Relaxed surfaces of Li8NbO6 (P-1)

Miller indices refer to the conventional cell with roughly a = 5.4 Å, b = 5.5 Å, c = 6.0 Å, alpha = 91.0°, beta = 115.9°, gamma = 119.2°. A slab's termination, or an adsorbate's site, needn't be the most stable one. Unless it was free, the lattice is the bulk crystal's, which may come from another functional.

A (001) slab (32 Li, 4 Nb and 24 O atoms), relaxed in r2SCAN:
60
Lattice="5.3323 0 0 0.0464 9.5386 0 0 0 23.622" pbc="T T F"
Li 3.76 0.132 7.295
Li 1.04 1.471 7.265
Li 3.539 3.242 7.279
Li 1.117 4.901 7.296
Li 3.73 6.24 7.264
Li 0.897 8.01 7.279
O 1.784 3.168 8.114
O 4.649 4.69 8.134
O 4.473 7.937 8.113
O 2.006 9.46 8.134
O 4.611 1.767 8.155
O 1.969 6.536 8.154
Li 2.737 1.604 9.138
Li 0.095 6.374 9.139
Nb 0.135 3.213 9.237
Nb 2.825 7.982 9.237
Li 0.14 0.037 9.32
Li 2.83 4.808 9.32
O 0.955 1.738 10.497
O 3.872 3.272 10.539
O 1.018 4.631 10.492
O 3.644 6.507 10.497
O 1.228 8.041 10.539
O 3.708 9.4 10.492
Li 1.891 0.22 11.115
Li 4.44 1.507 11.081
Li 2.1 3.133 11.108
Li 4.58 4.989 11.115
Li 1.797 6.276 11.081
Li 4.789 7.902 11.108
Li 0.885 1.701 12.514
Li 3.878 3.327 12.541
Li 1.094 4.614 12.507
Li 3.575 6.47 12.514
Li 1.235 8.096 12.541
Li 3.784 9.383 12.507
O 1.967 0.203 13.13
O 4.446 1.562 13.083
O 2.03 3.096 13.125
O 4.656 4.973 13.13
O 1.803 6.331 13.083
O 4.72 7.865 13.125
Li 0.156 0.026 14.302
Li 2.845 4.797 14.302
Nb 2.85 1.621 14.385
Nb 0.207 6.39 14.385
Li 0.248 3.23 14.484
Li 2.937 7.998 14.484
O 3.668 0.143 15.488
O 1.202 1.666 15.508
O 3.706 3.066 15.467
O 1.025 4.913 15.488
O 3.891 6.435 15.509
O 1.063 7.836 15.468
Li 4.778 1.592 16.343
Li 4.557 4.702 16.327
Li 2.135 6.362 16.343
Li 1.914 9.472 16.326
Li 1.945 3.363 16.357
Li 4.634 8.132 16.358

A (001) slab with CO added as an adsorbate (1 C, 32 Li, 4 Nb and 25 O atoms), relaxed in r2SCAN with the first 36 atoms held:
62
Lattice="5.3323 0 0 0.0464 9.5386 0 0 0 23.622" pbc="T T F"
Li 3.761 0.131 6.045
Li 1.04 1.47 6.014
Li 3.54 3.241 6.029
Li 1.118 4.901 6.045
Li 3.73 6.24 6.014
Li 0.897 8.01 6.029
O 4.612 1.767 6.904
O 1.784 3.168 6.864
O 4.649 4.69 6.884
O 1.969 6.536 6.904
O 4.473 7.937 6.864
O 2.006 9.46 6.884
Li 2.738 1.603 7.889
Li 0.095 6.373 7.889
Nb 0.135 3.213 7.987
Nb 2.825 7.982 7.987
Li 0.14 0.039 8.07
Li 2.829 4.808 8.07
O 0.955 1.738 9.247
O 1.018 4.631 9.243
O 3.644 6.507 9.247
O 3.708 9.4 9.243
O 3.872 3.272 9.289
O 1.229 8.041 9.289
Li 4.44 1.507 9.832
Li 1.797 6.276 9.832
Li 1.891 0.22 9.865
Li 2.1 3.133 9.858
Li 4.581 4.989 9.865
Li 4.789 7.902 9.858
Li 0.885 1.701 11.265
Li 3.878 3.327 11.29
Li 1.094 4.614 11.257
Li 3.575 6.47 11.264
Li 1.235 8.096 11.29
Li 3.783 9.383 11.257
O 4.435 1.58 11.838
O 1.796 6.312 11.834
O 1.968 0.226 11.884
O 2.039 3.088 11.891
O 4.643 4.92 11.864
O 4.718 7.908 11.86
Li 2.848 4.773 13.014
Nb 2.862 1.599 13.132
Nb 0.206 6.407 13.114
Li 0.22 9.45 13.068
Li 0.266 3.285 13.192
Li 2.949 8.044 13.303
O 3.662 0.177 14.196
O 1.245 1.704 14.247
O 3.728 3.057 14.238
O 1.131 7.894 14.236
O 1.071 4.87 14.329
O 3.95 6.425 14.335
Li 4.607 4.68 14.949
Li 2.129 6.389 14.943
Li 1.96 3.357 14.993
Li 4.828 1.617 15.074
Li 1.79 9.467 15.14
Li 4.778 8.133 15.213
C 5.141 0.072 16.684
O 4.848 1.157 17.1

A (001) slab with CO added as an adsorbate (1 C, 32 Li, 4 Nb and 25 O atoms), relaxed in r2SCAN with the first 36 atoms held:
62
Lattice="5.3323 0 0 0.0464 9.5386 0 0 0 23.622" pbc="T T F"
Li 3.761 0.131 6.045
Li 1.04 1.47 6.014
Li 3.54 3.241 6.029
Li 1.118 4.901 6.045
Li 3.73 6.24 6.014
Li 0.897 8.01 6.029
O 4.612 1.767 6.904
O 1.784 3.168 6.864
O 4.649 4.69 6.884
O 1.969 6.536 6.904
O 4.473 7.937 6.864
O 2.006 9.46 6.884
Li 2.738 1.603 7.889
Li 0.095 6.373 7.889
Nb 0.135 3.213 7.987
Nb 2.825 7.982 7.987
Li 0.14 0.039 8.07
Li 2.829 4.808 8.07
O 0.955 1.738 9.247
O 1.018 4.631 9.243
O 3.644 6.507 9.247
O 3.708 9.4 9.243
O 3.872 3.272 9.289
O 1.229 8.041 9.289
Li 4.44 1.507 9.832
Li 1.797 6.276 9.832
Li 1.891 0.22 9.865
Li 2.1 3.133 9.858
Li 4.581 4.989 9.865
Li 4.789 7.902 9.858
Li 0.885 1.701 11.265
Li 3.878 3.327 11.29
Li 1.094 4.614 11.257
Li 3.575 6.47 11.264
Li 1.235 8.096 11.29
Li 3.783 9.383 11.257
O 4.436 1.58 11.837
O 1.797 6.32 11.847
O 1.972 0.219 11.868
O 2.046 3.087 11.887
O 4.642 4.917 11.872
O 4.714 7.904 11.863
Li 2.818 4.753 13.032
Nb 2.858 1.612 13.125
Nb 0.191 6.405 13.125
Li 0.262 9.52 13.056
Li 0.239 3.269 13.205
Li 2.939 8.02 13.255
O 3.652 0.168 14.197
O 1.22 1.66 14.189
O 3.699 3.044 14.249
O 1.061 4.854 14.32
O 1.128 7.903 14.255
O 3.949 6.443 14.358
Li 2.119 6.38 14.939
Li 1.902 3.312 15.036
Li 4.6 4.667 14.977
Li 4.786 1.555 15.146
Li 4.766 8.26 15.11
Li 1.932 9.425 15.09
C 0.471 0.617 16.707
O 1.498 0.218 17.16

A (001) slab with CO added as an adsorbate (1 C, 32 Li, 4 Nb and 25 O atoms, net moment 2 μB), relaxed in r2SCAN with the first 36 atoms held:
62
Lattice="5.3323 0 0 0.0464 9.5386 0 0 0 23.622" pbc="T T F"
Li 3.761 0.131 6.045
Li 1.04 1.47 6.014
Li 3.54 3.241 6.029
Li 1.118 4.901 6.045
Li 3.73 6.24 6.014
Li 0.897 8.01 6.029
O 4.612 1.767 6.904
O 1.784 3.168 6.864
O 4.649 4.69 6.884
O 1.969 6.536 6.904
O 4.473 7.937 6.864
O 2.006 9.46 6.884
Li 2.738 1.603 7.889
Li 0.095 6.373 7.889
Nb 0.135 3.213 7.987
Nb 2.825 7.982 7.987
Li 0.14 0.039 8.07
Li 2.829 4.808 8.07
O 0.955 1.738 9.247
O 1.018 4.631 9.243
O 3.644 6.507 9.247
O 3.708 9.4 9.243
O 3.872 3.272 9.289
O 1.229 8.041 9.289
Li 4.44 1.507 9.832
Li 1.797 6.276 9.832
Li 1.891 0.22 9.865
Li 2.1 3.133 9.858
Li 4.581 4.989 9.865
Li 4.789 7.902 9.858
Li 0.885 1.701 11.265
Li 3.878 3.327 11.29
Li 1.094 4.614 11.257
Li 3.575 6.47 11.264
Li 1.235 8.096 11.29
Li 3.783 9.383 11.257
O 4.451 1.553 11.825
O 1.802 6.336 11.836
O 1.96 0.203 11.882
O 2.026 3.101 11.872
O 4.648 4.979 11.871
O 4.729 7.856 11.883
Li 0.145 0.036 13.037
Li 2.869 4.782 13.018
Nb 2.85 1.624 13.134
Nb 0.214 6.385 13.142
Li 2.928 7.986 13.244
Li 0.261 3.233 13.251
O 3.694 0.14 14.241
O 3.727 3.057 14.201
O 1.018 4.92 14.2
O 3.912 6.438 14.24
O 1.086 7.819 14.219
O 1.219 1.673 14.297
Li 1.942 9.453 15.05
Li 4.791 1.598 15.063
Li 2.004 3.434 15.125
Li 4.499 4.682 15.125
Li 2.167 6.28 15.145
Li 4.648 8.144 15.079
C 3.211 4.683 16.873
O 3.009 4.636 18.019

A (001) slab with N added as an adsorbate (32 Li, 1 N, 4 Nb and 24 O atoms, net moment 2.7 μB), relaxed in RPBE with the first 36 atoms held:
61
Lattice="5.438 0 0 0.044 9.7648 0 0 0 23.8091" pbc="T T F"
Li 1.084 1.504 6.047
Li 3.825 6.386 6.047
Li 3.85 0.14 6.065
Li 3.641 3.296 6.076
Li 1.153 5.022 6.065
Li 0.944 8.178 6.076
O 4.732 1.801 6.907
O 1.82 3.244 6.868
O 4.776 4.778 6.893
O 2.035 6.684 6.907
O 4.561 8.127 6.868
O 2.079 9.661 6.893
Li 2.836 1.594 7.929
Li 0.139 6.476 7.929
Nb 0.174 3.28 8.021
Nb 2.915 8.162 8.021
Li 0.165 0.078 8.115
Li 2.906 4.96 8.115
O 1.02 1.778 9.294
O 4.019 3.338 9.343
O 1.092 4.742 9.297
O 3.761 6.66 9.294
O 1.322 8.22 9.343
O 3.833 9.624 9.297
Li 1.991 0.223 9.927
Li 4.585 1.537 9.907
Li 2.186 3.207 9.903
Li 4.732 5.105 9.927
Li 1.888 6.42 9.907
Li 4.927 8.089 9.903
Li 0.97 1.734 11.407
Li 4.008 3.403 11.402
Li 1.165 4.718 11.382
Li 3.711 6.616 11.407
Li 1.311 8.285 11.402
Li 3.906 9.6 11.382
O 4.576 1.529 11.882
O 2.11 3.138 11.967
O 4.803 5.145 11.98
O 1.862 6.461 11.951
O 4.911 8.022 12.013
O 2.068 0.202 12.101
Li 0.276 0.106 13.23
Li 3.067 4.934 13.185
Nb 3.062 1.75 13.289
Nb 0.256 6.536 13.273
Li 0.546 3.42 13.435
Li 2.764 8.643 13.548
O 4.028 3.236 13.961
O 1.168 5.112 14.388
O 1.118 7.958 14.352
O 3.912 0.336 14.464
O 1.509 1.924 14.518
O 4.096 6.598 14.457
Li 2.286 6.559 15.094
Li 4.829 8.399 15.086
Li 5.13 1.99 15.387
Li 2.21 3.661 15.468
Li 4.707 4.605 15.484
Li 2.825 1.398 16.054
N 3.84 3.073 16.463

A (001) slab with N added as an adsorbate (32 Li, 1 N, 4 Nb and 24 O atoms, net moment 0.8 μB), relaxed in RPBE with the first 36 atoms held:
61
Lattice="5.438 0 0 0.044 9.7648 0 0 0 23.8091" pbc="T T F"
Li 1.084 1.504 6.047
Li 3.825 6.386 6.047
Li 3.85 0.14 6.065
Li 3.641 3.296 6.076
Li 1.153 5.022 6.065
Li 0.944 8.178 6.076
O 4.732 1.801 6.907
O 1.82 3.244 6.868
O 4.776 4.778 6.893
O 2.035 6.684 6.907
O 4.561 8.127 6.868
O 2.079 9.661 6.893
Li 2.836 1.594 7.929
Li 0.139 6.476 7.929
Nb 0.174 3.28 8.021
Nb 2.915 8.162 8.021
Li 0.165 0.078 8.115
Li 2.906 4.96 8.115
O 1.02 1.778 9.294
O 4.019 3.338 9.343
O 1.092 4.742 9.297
O 3.761 6.66 9.294
O 1.322 8.22 9.343
O 3.833 9.624 9.297
Li 1.991 0.223 9.927
Li 4.585 1.537 9.907
Li 2.186 3.207 9.903
Li 4.732 5.105 9.927
Li 1.888 6.42 9.907
Li 4.927 8.089 9.903
Li 0.97 1.734 11.407
Li 4.008 3.403 11.402
Li 1.165 4.718 11.382
Li 3.711 6.616 11.407
Li 1.311 8.285 11.402
Li 3.906 9.6 11.382
O 4.547 1.584 11.941
O 1.873 6.459 11.918
O 2.051 0.24 11.971
O 2.113 3.141 12.034
O 4.81 5.079 11.976
O 4.911 8.062 12.042
Li 3.118 4.965 13.198
Li 0.212 9.757 13.158
Nb 2.934 1.665 13.278
Nb 0.364 6.541 13.329
Li 0.411 3.354 13.396
Li 3.346 8.157 13.519
O 3.757 0.218 14.343
O 3.891 3.042 14.335
O 4.115 6.537 14.285
O 1.286 1.549 14.391
O 1.093 5.015 14.355
O 1.29 7.877 14.404
Li 2.018 9.569 15.049
Li 4.941 1.567 15.09
Li 4.758 4.579 15.336
Li 2.25 6.34 15.383
Li 2.422 3.889 15.611
Li 4.537 6.82 16.213
N 3.436 5.325 16.559

A (001) slab with N added as an adsorbate (32 Li, 1 N, 4 Nb and 24 O atoms, net moment 2.5 μB), relaxed in RPBE with the first 36 atoms held:
61
Lattice="5.438 0 0 0.044 9.7648 0 0 0 23.8091" pbc="T T F"
Li 1.084 1.504 6.047
Li 3.825 6.386 6.047
Li 3.85 0.14 6.065
Li 3.641 3.296 6.076
Li 1.153 5.022 6.065
Li 0.944 8.178 6.076
O 4.732 1.801 6.907
O 1.82 3.244 6.868
O 4.776 4.778 6.893
O 2.035 6.684 6.907
O 4.561 8.127 6.868
O 2.079 9.661 6.893
Li 2.836 1.594 7.929
Li 0.139 6.476 7.929
Nb 0.174 3.28 8.021
Nb 2.915 8.162 8.021
Li 0.165 0.078 8.115
Li 2.906 4.96 8.115
O 1.02 1.778 9.294
O 4.019 3.338 9.343
O 1.092 4.742 9.297
O 3.761 6.66 9.294
O 1.322 8.22 9.343
O 3.833 9.624 9.297
Li 1.991 0.223 9.927
Li 4.585 1.537 9.907
Li 2.186 3.207 9.903
Li 4.732 5.105 9.927
Li 1.888 6.42 9.907
Li 4.927 8.089 9.903
Li 0.97 1.734 11.407
Li 4.008 3.403 11.402
Li 1.165 4.718 11.382
Li 3.711 6.616 11.407
Li 1.311 8.285 11.402
Li 3.906 9.6 11.382
O 2.056 0.241 11.954
O 4.609 1.664 11.96
O 2.142 3.128 11.954
O 4.798 5.13 11.958
O 1.879 6.451 11.974
O 4.876 8.014 12.034
Li 2.978 4.956 13.194
Nb 2.942 1.645 13.264
Nb 0.322 6.478 13.305
Li 0.253 9.729 13.319
Li 0.101 2.879 13.444
Li 3.327 8.185 13.464
O 3.814 0.2 14.167
O 3.725 3.166 14.332
O 1.356 1.643 14.413
O 1.027 4.98 14.38
O 4.071 6.426 14.385
O 1.072 7.928 14.397
Li 4.657 4.681 15.023
Li 1.958 3.413 15.055
Li 2 9.519 15.363
Li 2.51 7.063 15.573
Li 4.914 7.72 15.714
Li 4.213 0.461 16.008
N 3.37 8.619 16.487

A (001) slab with H added as an adsorbate (1 H, 32 Li, 4 Nb and 24 O atoms, net moment 2.7 μB), relaxed in RPBE with the first 36 atoms held:
61
Lattice="5.438 0 0 0.044 9.7648 0 0 0 23.8091" pbc="T T F"
Li 1.084 1.504 6.047
Li 3.825 6.386 6.047
Li 3.85 0.14 6.065
Li 3.641 3.296 6.076
Li 1.153 5.022 6.065
Li 0.944 8.178 6.076
O 4.732 1.801 6.907
O 1.82 3.244 6.868
O 4.776 4.778 6.893
O 2.035 6.684 6.907
O 4.561 8.127 6.868
O 2.079 9.661 6.893
Li 2.836 1.594 7.929
Li 0.139 6.476 7.929
Nb 0.174 3.28 8.021
Nb 2.915 8.162 8.021
Li 0.165 0.078 8.115
Li 2.906 4.96 8.115
O 1.02 1.778 9.294
O 4.019 3.338 9.343
O 1.092 4.742 9.297
O 3.761 6.66 9.294
O 1.322 8.22 9.343
O 3.833 9.624 9.297
Li 1.991 0.223 9.927
Li 4.585 1.537 9.907
Li 2.186 3.207 9.903
Li 4.732 5.105 9.927
Li 1.888 6.42 9.907
Li 4.927 8.089 9.903
Li 0.97 1.734 11.407
Li 4.008 3.403 11.402
Li 1.165 4.718 11.382
Li 3.711 6.616 11.407
Li 1.311 8.285 11.402
Li 3.906 9.6 11.382
O 1.875 6.461 11.947
O 2.054 0.228 12.003
O 4.59 1.598 11.976
O 2.153 3.152 12.012
O 4.79 5.098 12.017
O 4.883 8.042 12.029
Li 0.25 0.036 13.129
Li 2.957 4.857 13.133
Nb 2.985 1.656 13.316
Nb 0.289 6.54 13.295
Li 0.291 3.245 13.411
Li 3.106 8.22 13.471
O 3.744 0.176 14.369
O 1.327 1.746 14.397
O 3.857 3.107 14.378
O 1.115 5.03 14.38
O 1.225 7.938 14.355
O 4.106 6.592 14.467
Li 2.074 3.465 15.237
Li 4.732 4.793 15.229
Li 2.295 6.454 15.213
Li 5.035 1.394 15.411
Li 5.002 8.421 15.402
Li 1.878 9.733 15.353
H 0.359 9.747 16.448

A (001) slab with O added as an adsorbate (32 Li, 4 Nb and 25 O atoms, net moment 1.7 μB), relaxed in RPBE with the first 36 atoms held:
61
Lattice="5.438 0 0 0.044 9.7648 0 0 0 23.8091" pbc="T T F"
Li 1.084 1.504 6.047
Li 3.825 6.386 6.047
Li 3.85 0.14 6.065
Li 3.641 3.296 6.076
Li 1.153 5.022 6.065
Li 0.944 8.178 6.076
O 4.732 1.801 6.907
O 1.82 3.244 6.868
O 4.776 4.778 6.893
O 2.035 6.684 6.907
O 4.561 8.127 6.868
O 2.079 9.661 6.893
Li 2.836 1.594 7.929
Li 0.139 6.476 7.929
Nb 0.174 3.28 8.021
Nb 2.915 8.162 8.021
Li 0.165 0.078 8.115
Li 2.906 4.96 8.115
O 1.02 1.778 9.294
O 4.019 3.338 9.343
O 1.092 4.742 9.297
O 3.761 6.66 9.294
O 1.322 8.22 9.343
O 3.833 9.624 9.297
Li 1.991 0.223 9.927
Li 4.585 1.537 9.907
Li 2.186 3.207 9.903
Li 4.732 5.105 9.927
Li 1.888 6.42 9.907
Li 4.927 8.089 9.903
Li 0.97 1.734 11.407
Li 4.008 3.403 11.402
Li 1.165 4.718 11.382
Li 3.711 6.616 11.407
Li 1.311 8.285 11.402
Li 3.906 9.6 11.382
O 4.544 1.581 11.942
O 1.881 6.448 11.927
O 2.051 0.244 11.971
O 2.113 3.151 12.041
O 4.804 5.076 11.989
O 4.923 8.06 12.042
Li 0.169 0.007 13.149
Li 3.084 4.944 13.139
Nb 2.931 1.659 13.276
Nb 0.363 6.558 13.348
Li 0.411 3.372 13.397
Li 3.334 8.166 13.522
O 3.757 0.218 14.341
O 3.884 3.026 14.343
O 4.135 6.6 14.302
O 1.284 1.539 14.393
O 1.057 5.008 14.387
O 1.339 7.865 14.395
Li 2.019 9.567 15.042
Li 4.943 1.558 15.078
Li 4.651 4.565 15.274
Li 2.32 6.22 15.323
Li 2.422 3.856 15.654
Li 4.402 6.6 16.285
O 3.37 5.181 16.479

A (001) slab with O added as an adsorbate (32 Li, 4 Nb and 25 O atoms, net moment 0.7 μB), relaxed in RPBE with the first 36 atoms held:
61
Lattice="5.438 0 0 0.044 9.7648 0 0 0 23.8091" pbc="T T F"
Li 1.084 1.504 6.047
Li 3.825 6.386 6.047
Li 3.85 0.14 6.065
Li 3.641 3.296 6.076
Li 1.153 5.022 6.065
Li 0.944 8.178 6.076
O 4.732 1.801 6.907
O 1.82 3.244 6.868
O 4.776 4.778 6.893
O 2.035 6.684 6.907
O 4.561 8.127 6.868
O 2.079 9.661 6.893
Li 2.836 1.594 7.929
Li 0.139 6.476 7.929
Nb 0.174 3.28 8.021
Nb 2.915 8.162 8.021
Li 0.165 0.078 8.115
Li 2.906 4.96 8.115
O 1.02 1.778 9.294
O 4.019 3.338 9.343
O 1.092 4.742 9.297
O 3.761 6.66 9.294
O 1.322 8.22 9.343
O 3.833 9.624 9.297
Li 1.991 0.223 9.927
Li 4.585 1.537 9.907
Li 2.186 3.207 9.903
Li 4.732 5.105 9.927
Li 1.888 6.42 9.907
Li 4.927 8.089 9.903
Li 0.97 1.734 11.407
Li 4.008 3.403 11.402
Li 1.165 4.718 11.382
Li 3.711 6.616 11.407
Li 1.311 8.285 11.402
Li 3.906 9.6 11.382
O 4.574 1.654 11.868
O 4.802 5.16 11.937
O 2.034 0.213 12.02
O 2.172 3.1 11.952
O 1.865 6.44 11.963
O 4.885 8.033 12.04
Nb 2.931 1.666 13.212
Li 3 4.975 13.234
Li 0.351 9.472 13.248
Nb 0.304 6.441 13.269
Li 3.526 8.351 13.699
Li 5.332 2.114 13.871
O 4.134 0.426 14.093
O 3.732 3.184 14.289
O 1.122 5.077 14.431
O 4.049 6.315 14.35
O 0.887 7.926 14.438
O 1.518 1.535 14.575
Li 4.742 4.599 14.92
Li 1.995 3.445 15.017
Li 2.373 6.917 15.378
Li 1.736 9.348 15.431
Li 4.726 7.55 15.695
Li 3.925 0.248 15.901
O 3.198 8.445 16.146

A (001) slab with CO added as an adsorbate (1 C, 32 Li, 4 Nb and 25 O atoms, net moment 3.6 μB), relaxed in RPBE with the first 36 atoms held:
62
Lattice="5.438 0 0 0.044 9.7648 0 0 0 23.8091" pbc="T T F"
Li 1.084 1.504 6.047
Li 3.825 6.386 6.047
Li 3.85 0.14 6.065
Li 3.641 3.296 6.076
Li 1.153 5.022 6.065
Li 0.944 8.178 6.076
O 4.732 1.801 6.907
O 1.82 3.244 6.868
O 4.776 4.778 6.893
O 2.035 6.684 6.907
O 4.561 8.127 6.868
O 2.079 9.661 6.893
Li 2.836 1.594 7.929
Li 0.139 6.476 7.929
Nb 0.174 3.28 8.021
Nb 2.915 8.162 8.021
Li 0.165 0.078 8.115
Li 2.906 4.96 8.115
O 1.02 1.778 9.294
O 4.019 3.338 9.343
O 1.092 4.742 9.297
O 3.761 6.66 9.294
O 1.322 8.22 9.343
O 3.833 9.624 9.297
Li 1.991 0.223 9.927
Li 4.585 1.537 9.907
Li 2.186 3.207 9.903
Li 4.732 5.105 9.927
Li 1.888 6.42 9.907
Li 4.927 8.089 9.903
Li 0.97 1.734 11.407
Li 4.008 3.403 11.402
Li 1.165 4.718 11.382
Li 3.711 6.616 11.407
Li 1.311 8.285 11.402
Li 3.906 9.6 11.382
O 2.061 0.209 12.007
O 4.586 1.603 11.969
O 2.144 3.156 12.022
O 4.795 5.091 12.02
O 1.875 6.472 11.956
O 4.875 8.041 12.02
Li 0.265 0.021 13.166
Li 2.964 4.863 13.171
Nb 2.984 1.654 13.299
Nb 0.285 6.547 13.289
Li 0.309 3.29 13.39
Li 3.077 8.247 13.422
O 3.798 0.176 14.399
O 1.327 1.706 14.419
O 3.868 3.119 14.404
O 1.131 5.047 14.398
O 1.185 7.994 14.366
O 4.097 6.592 14.469
Li 2.071 3.434 15.25
Li 4.752 4.79 15.226
Li 2.276 6.518 15.212
Li 4.968 1.588 15.291
Li 4.893 8.385 15.312
Li 1.97 9.706 15.338
C 0.636 9.612 17.144
O 0.473 9.607 18.307

A (001) slab with H added as an adsorbate (1 H, 32 Li, 4 Nb and 24 O atoms, net moment 1.5 μB), relaxed in r2SCAN with the first 36 atoms held:
61
Lattice="5.3323 0 0 0.0464 9.5386 0 0 0 23.622" pbc="T T F"
Li 3.761 0.131 6.045
Li 1.04 1.47 6.014
Li 3.54 3.241 6.029
Li 1.118 4.901 6.045
Li 3.73 6.24 6.014
Li 0.897 8.01 6.029
O 4.612 1.767 6.904
O 1.784 3.168 6.864
O 4.649 4.69 6.884
O 1.969 6.536 6.904
O 4.473 7.937 6.864
O 2.006 9.46 6.884
Li 2.738 1.603 7.889
Li 0.095 6.373 7.889
Nb 0.135 3.213 7.987
Nb 2.825 7.982 7.987
Li 0.14 0.039 8.07
Li 2.829 4.808 8.07
O 0.955 1.738 9.247
O 1.018 4.631 9.243
O 3.644 6.507 9.247
O 3.708 9.4 9.243
O 3.872 3.272 9.289
O 1.229 8.041 9.289
Li 4.44 1.507 9.832
Li 1.797 6.276 9.832
Li 1.891 0.22 9.865
Li 2.1 3.133 9.858
Li 4.581 4.989 9.865
Li 4.789 7.902 9.858
Li 0.885 1.701 11.265
Li 3.878 3.327 11.29
Li 1.094 4.614 11.257
Li 3.575 6.47 11.264
Li 1.235 8.096 11.29
Li 3.783 9.383 11.257
O 4.448 1.564 11.845
O 1.801 6.319 11.818
O 1.954 0.222 11.87
O 2.048 3.087 11.877
O 4.647 4.976 11.88
O 4.724 7.863 11.881
Li 0.178 0.055 13.002
Li 2.841 4.797 13.012
Nb 0.208 6.392 13.141
Nb 2.856 1.62 13.156
Li 0.218 3.203 13.249
Li 2.958 8.002 13.291
O 3.618 0.157 14.196
O 1.212 1.698 14.211
O 3.711 3.057 14.203
O 1.025 4.905 14.221
O 1.119 7.787 14.187
O 3.911 6.43 14.273
Li 1.949 3.387 15.074
Li 4.556 4.688 15.06
Li 2.165 6.316 15.066
Li 4.856 1.396 15.23
Li 4.795 8.255 15.208
Li 1.769 9.48 15.165
H 0.23 0.008 16.262

A (001) slab with H added as an adsorbate (1 H, 32 Li, 4 Nb and 24 O atoms, net moment 1.5 μB), relaxed in r2SCAN with the first 36 atoms held:
61
Lattice="5.3323 0 0 0.0464 9.5386 0 0 0 23.622" pbc="T T F"
Li 3.761 0.131 6.045
Li 1.04 1.47 6.014
Li 3.54 3.241 6.029
Li 1.118 4.901 6.045
Li 3.73 6.24 6.014
Li 0.897 8.01 6.029
O 4.612 1.767 6.904
O 1.784 3.168 6.864
O 4.649 4.69 6.884
O 1.969 6.536 6.904
O 4.473 7.937 6.864
O 2.006 9.46 6.884
Li 2.738 1.603 7.889
Li 0.095 6.373 7.889
Nb 0.135 3.213 7.987
Nb 2.825 7.982 7.987
Li 0.14 0.039 8.07
Li 2.829 4.808 8.07
O 0.955 1.738 9.247
O 1.018 4.631 9.243
O 3.644 6.507 9.247
O 3.708 9.4 9.243
O 3.872 3.272 9.289
O 1.229 8.041 9.289
Li 4.44 1.507 9.832
Li 1.797 6.276 9.832
Li 1.891 0.22 9.865
Li 2.1 3.133 9.858
Li 4.581 4.989 9.865
Li 4.789 7.902 9.858
Li 0.885 1.701 11.265
Li 3.878 3.327 11.29
Li 1.094 4.614 11.257
Li 3.575 6.47 11.264
Li 1.235 8.096 11.29
Li 3.783 9.383 11.257
O 4.433 1.566 11.807
O 4.642 4.988 11.843
O 1.781 6.329 11.805
O 4.723 7.848 11.846
O 1.978 0.198 11.913
O 2.032 3.082 11.903
Nb 2.905 1.63 13.121
Li 2.854 4.763 13.106
Nb 0.198 6.392 13.085
Li 0.306 0.021 13.225
Li 2.87 8.122 13.292
Li 0.395 3.23 13.369
O 3.756 0.168 14.222
O 3.793 3.093 14.169
O 1.007 4.973 14.194
O 3.884 6.419 14.214
O 1.036 7.809 14.156
O 1.32 1.664 14.348
Li 4.601 4.736 15.035
Li 2.108 6.4 15.047
Li 4.669 8.083 15.062
Li 4.701 1.642 15.232
Li 2.34 0.431 15.539
Li 2.331 2.968 15.457
H 3.239 1.725 16.536

A (001) slab with H added as an adsorbate (1 H, 32 Li, 4 Nb and 24 O atoms, net moment 1 μB), relaxed in HSE06+D4 with the first 36 atoms held:
61
Lattice="5.3323 0 0 0.0464 9.5386 0 0 0 23.622" pbc="T T F"
Li 3.761 0.131 6.045
Li 1.04 1.47 6.014
Li 3.54 3.241 6.029
Li 1.118 4.901 6.045
Li 3.73 6.24 6.014
Li 0.897 8.01 6.029
O 4.612 1.767 6.904
O 1.784 3.168 6.864
O 4.649 4.69 6.884
O 1.969 6.536 6.904
O 4.473 7.937 6.864
O 2.006 9.46 6.884
Li 2.738 1.603 7.889
Li 0.095 6.373 7.889
Nb 0.135 3.213 7.987
Nb 2.825 7.982 7.987
Li 0.14 0.039 8.07
Li 2.829 4.808 8.07
O 0.955 1.738 9.247
O 1.018 4.631 9.243
O 3.644 6.507 9.247
O 3.708 9.4 9.243
O 3.872 3.272 9.289
O 1.229 8.041 9.289
Li 4.44 1.507 9.832
Li 1.797 6.276 9.832
Li 1.891 0.22 9.865
Li 2.1 3.133 9.858
Li 4.581 4.989 9.865
Li 4.789 7.902 9.858
Li 0.885 1.701 11.265
Li 3.878 3.327 11.29
Li 1.094 4.614 11.257
Li 3.575 6.47 11.264
Li 1.235 8.096 11.29
Li 3.783 9.383 11.257
O 4.443 1.56 11.835
O 1.787 6.319 11.813
O 1.958 0.227 11.864
O 2.053 3.082 11.868
O 4.647 4.987 11.871
O 4.735 7.853 11.884
Li 0.178 0.055 12.973
Li 2.845 4.783 12.978
Nb 2.86 1.621 13.139
Nb 0.212 6.386 13.121
Li 0.228 3.186 13.234
Li 2.969 8.013 13.279
O 1.127 7.763 14.148
O 3.615 0.161 14.164
O 1.229 1.707 14.184
O 3.72 3.045 14.16
O 1.019 4.914 14.161
O 3.935 6.427 14.222
Li 1.971 3.406 15.047
Li 2.181 6.299 15.037
Li 4.559 4.673 15.05
Li 1.771 9.489 15.132
Li 4.876 1.389 15.197
Li 4.812 8.259 15.174
H 0.287 9.533 16.186
